Crystal record: Gd3YIr6Ga2 (R3m)

Gd3YIr6Ga2 was derived from Y2Ir3Ga (R-3m; itself a constructed crystal) by replacing 75% of the Y by Gd in an ordered pattern.

Method
Structure relaxed by PBEsol in a DFT program. Relaxed separately: the hybrid HSE06 and the machine-learned potential SevenNet-l3i5.

Computing times, on virtual CPUs of a shared AMD EPYC server
Method | k-points | One run
PBEsol | 7×7×7 | 5 min on 2 CPUs
r2SCAN | 7×7×7 | 2.2 min on 2 CPUs
HSE06 | 7×7×7 | 2.3 min on 16 CPUs
SevenNet-l3i5 | n/a | under 1 s on 1 CPU
One run is the wall time to compute the 12-atom cell from scratch, at fixed geometry with those k-points, plus any analysis of its bands, orbitals and charges, which differs between methods.

PBEsol: Without U the 4f levels lie too near the Fermi level. HSE06: An open 4f shell can settle in one of several states, which need not be the lowest. HSE06 tends to make a metal's bands too wide and its moments too large, so a GGA is often nearer to measurement. The density of states is a broadened average over interpolated bands, and can be 20% or more from the value at the Fermi level itself. Bulk Gd3YIr6Ga2 was computed with parallel spins. At its relaxed geometry under PBEsol, the lower of two antiparallel starts ends within 15 meV per magnetic atom, so the true order is left open.

Properties
Property | PBEsol | HSE06 | SevenNet-l3i5
Formation energy (eV/atom) | −0.813 | −0.894 | −0.834
Spin moment per atom (μB) | 1.75 | 1.77 | n/a
Volume per atom (Å³) | 17.59 | 17.95 | 18.32
Bulk modulus (GPa) | n/a | n/a | 166
Density of states within 0.4 eV of E_F (states/eV per atom) | 0.64 | 0.41 | n/a

It has no band gap in PBEsol. It has none in HSE06 either.

Stability
At 0 K, PBEsol finds no imaginary vibration at the zone centre.

Structure
The crystal is trigonal (R3m). Its primitive cell in extended XYZ format, in Å:
12
Lattice="-5.5125 0 0 2.7562 4.7739 0 2.7562 1.5913 -8.0208" pbc="T T T"
Ga -2.756 1.591 -8.02
Ga 0 3.183 -4.01
Gd -2.756 1.591 -3.516
Gd 2.756 4.774 -7.542
Gd -2.756 1.591 -0.486
Y 2.756 4.774 -4.505
Ir 0 4.777 -6.01
Ir 0 1.589 -2.009
Ir -1.38 2.386 -6.01
Ir 1.38 3.979 -2.009
Ir 1.38 2.386 -6.01
Ir -1.38 3.979 -2.009